Relaxed structures from a DFT study of a free-standing (100) film of 6 cation layers cut from β (C2/m) Ga2O3; indexed on a 12.2 × 3.0 × 5.8 Å cell, 2×1 cell, with 2 HF taken up on each face per 35 Å² cell

They can include metastable forms, forms that only their symmetry keeps from distorting, and reference structures, such as a clean host or a free molecule. Many lattices were held, and may come from another functional. Learned potentials proposed many of the starting structures, and made any amorphous part.

A film (4 F, 24 Ga, 4 H and 36 O atoms), relaxed in r2SCAN+rVV10:
68
Lattice="6.0842 0 0 0 5.8131 0 0 0 34.4" pbc="T T F"
H 3.222 2.057 7.005
H 1.778 2.746 7.253
O 2.779 2.828 7.377
F 0.263 2.733 7.457
O 4.538 1.699 9.225
O 4.565 4.319 9.222
F 1.546 1.378 9.328
Ga 3.137 3.037 9.327
Ga 5.993 3.015 9.253
O 1.53 4.095 9.343
Ga 4.564 0.109 10.13
Ga 1.523 5.611 10.338
O 3.08 0.032 11.237
O 6.051 0.041 11.231
O 6.082 2.864 11.245
O 3.047 2.867 11.276
Ga 1.514 2.874 12.294
Ga 4.574 2.896 12.306
O 1.52 4.502 13.172
O 4.57 4.482 13.249
Ga 3.058 5.703 13.162
Ga 6.075 5.709 13.161
O 1.522 1.3 13.305
O 4.568 1.307 13.313
O 0.008 0.13 15.144
O 3.041 0.128 15.141
O 0.007 2.747 15.232
O 3.042 2.746 15.232
Ga 1.524 1.536 15.3
Ga 4.567 1.544 15.301
Ga 0.004 4.352 16.124
Ga 3.046 4.351 16.125
O 1.526 1.397 17.235
O 4.567 1.397 17.232
O 1.525 4.393 17.162
O 4.567 4.393 17.159
Ga 0.005 1.44 18.269
Ga 3.047 1.439 18.27
Ga 1.526 4.248 19.094
Ga 4.567 4.256 19.095
O 0.001 3.045 19.162
O 3.05 3.044 19.162
O 0 5.662 19.253
O 3.052 5.661 19.251
O 1.531 1.308 21.145
O 1.529 4.483 21.081
O 4.566 4.49 21.09
Ga 0.018 0.089 21.232
Ga 3.037 0.084 21.234
O 4.566 1.289 21.224
Ga 1.535 2.894 22.088
Ga 4.559 2.918 22.102
O 0.009 2.921 23.119
O 3.043 2.923 23.15
O 3.015 5.745 23.164
O 0.043 5.754 23.156
Ga 4.572 0.174 24.057
Ga 1.527 5.674 24.264
O 4.577 1.69 25.05
Ga 0.099 2.752 25.068
Ga 2.954 2.763 25.142
F 4.597 4.408 25.068
O 1.525 1.464 25.173
O 1.503 4.085 25.171
F 3.31 3.042 26.938
O 5.826 2.953 27.019
H 4.826 3.032 27.142
H 0.183 3.723 27.395

A film (4 F, 24 Ga, 4 H and 36 O atoms), relaxed in r2SCAN+rVV10:
68
Lattice="6.0842 0 0 0 5.8131 0 0 0 34.6" pbc="T T F"
H 2.87 3.354 7.018
H 4.322 2.792 7.434
O 3.324 2.701 7.562
F 5.841 2.784 7.643
O 1.528 1.682 9.45
O 1.548 4.294 9.392
F 4.514 1.377 9.515
Ga 0.101 3.009 9.451
Ga 2.962 2.973 9.524
O 4.556 4.074 9.542
Ga 1.522 0.077 10.319
Ga 4.555 5.596 10.524
O 0.029 0.019 11.416
O 3.004 0.015 11.43
O 0.003 2.856 11.443
O 3.042 2.849 11.474
Ga 1.513 2.877 12.5
Ga 4.573 2.858 12.492
O 1.516 4.465 13.44
O 4.565 4.486 13.371
Ga 0.011 5.691 13.351
Ga 3.028 5.684 13.356
O 1.517 1.288 13.504
O 4.566 1.282 13.497
O 3.044 0.112 15.334
O 6.08 0.114 15.336
O 3.044 2.728 15.422
O 6.08 2.73 15.423
Ga 1.519 1.526 15.493
Ga 4.563 1.517 15.493
Ga 3.041 4.333 16.316
Ga 6.083 4.335 16.315
O 1.52 1.386 17.425
O 4.561 1.384 17.426
O 1.52 4.379 17.352
O 4.562 4.38 17.351
Ga 3.041 1.429 18.461
Ga 6.083 1.43 18.46
Ga 1.52 4.237 19.285
Ga 4.561 4.247 19.285
O 3.044 3.034 19.353
O 6.079 3.035 19.354
O 3.043 5.65 19.442
O 6.078 5.653 19.444
O 1.521 1.301 21.336
O 1.52 4.475 21.273
O 4.558 4.483 21.28
Ga 0.009 0.082 21.422
Ga 3.026 0.074 21.424
O 4.556 1.281 21.414
Ga 1.526 2.886 22.279
Ga 4.55 2.911 22.292
O 0 2.915 23.309
O 3.034 2.917 23.341
O 0.032 5.749 23.347
O 3.004 5.74 23.354
Ga 4.56 0.171 24.247
Ga 1.517 5.67 24.454
O 4.566 1.686 25.242
Ga 0.089 2.747 25.257
Ga 2.944 2.761 25.334
F 4.58 4.404 25.258
O 1.515 1.461 25.361
O 1.492 4.081 25.36
F 3.299 3.039 27.13
O 5.814 2.953 27.208
H 4.813 3.031 27.331
H 0.169 3.725 27.582

A film (4 F, 24 Ga, 4 H and 36 O atoms), relaxed in r2SCAN+rVV10:
68
Lattice="6.0842 0 0 0 5.8131 0 0 0 34.7" pbc="T T F"
H 2.868 3.394 6.98
H 4.313 2.815 7.394
O 3.314 2.73 7.519
F 5.832 2.805 7.605
O 1.54 4.316 9.349
O 1.521 1.704 9.408
Ga 0.094 3.031 9.412
F 4.505 1.395 9.47
Ga 2.953 2.997 9.483
O 4.548 4.094 9.504
Ga 1.515 0.099 10.276
Ga 4.548 5.618 10.484
O 0.024 0.036 11.374
O 2.996 0.031 11.389
O 3.035 2.864 11.434
O 6.081 2.87 11.402
Ga 1.507 2.888 12.46
Ga 4.567 2.871 12.451
O 4.56 4.499 13.329
Ga 0.005 5.703 13.31
Ga 3.022 5.696 13.315
O 1.51 4.476 13.399
O 1.512 1.298 13.465
O 4.561 1.293 13.456
O 3.041 0.117 15.294
O 6.077 0.119 15.296
O 3.042 2.732 15.384
O 6.077 2.733 15.385
Ga 1.516 1.531 15.455
Ga 4.56 1.521 15.453
Ga 3.04 4.337 16.277
Ga 6.082 4.339 16.275
O 1.519 4.375 17.312
O 4.561 4.377 17.313
O 1.519 1.38 17.387
O 4.561 1.379 17.387
Ga 3.04 1.414 18.424
Ga 6.082 1.417 18.423
Ga 1.521 4.223 19.244
Ga 4.561 4.231 19.246
O 3.044 3.02 19.314
O 6.08 3.022 19.316
O 3.044 5.636 19.403
O 6.08 5.638 19.405
O 1.525 4.458 21.234
O 4.559 4.462 21.243
O 1.526 1.28 21.3
Ga 0.014 0.059 21.384
Ga 3.031 0.054 21.389
O 4.561 1.258 21.369
Ga 1.529 2.869 22.24
Ga 4.553 2.885 22.249
O 0.001 2.893 23.266
O 3.039 2.886 23.298
O 0.04 5.728 23.31
O 3.013 5.722 23.325
Ga 4.573 0.142 24.216
Ga 1.521 5.661 24.423
O 4.571 1.665 25.198
Ga 0.081 2.764 25.217
F 4.617 4.364 25.229
Ga 2.941 2.728 25.289
O 1.514 4.055 25.289
O 1.494 1.443 25.352
F 3.288 2.962 27.094
O 5.806 3.032 27.181
H 4.807 2.95 27.305
H 0.165 2.368 27.72
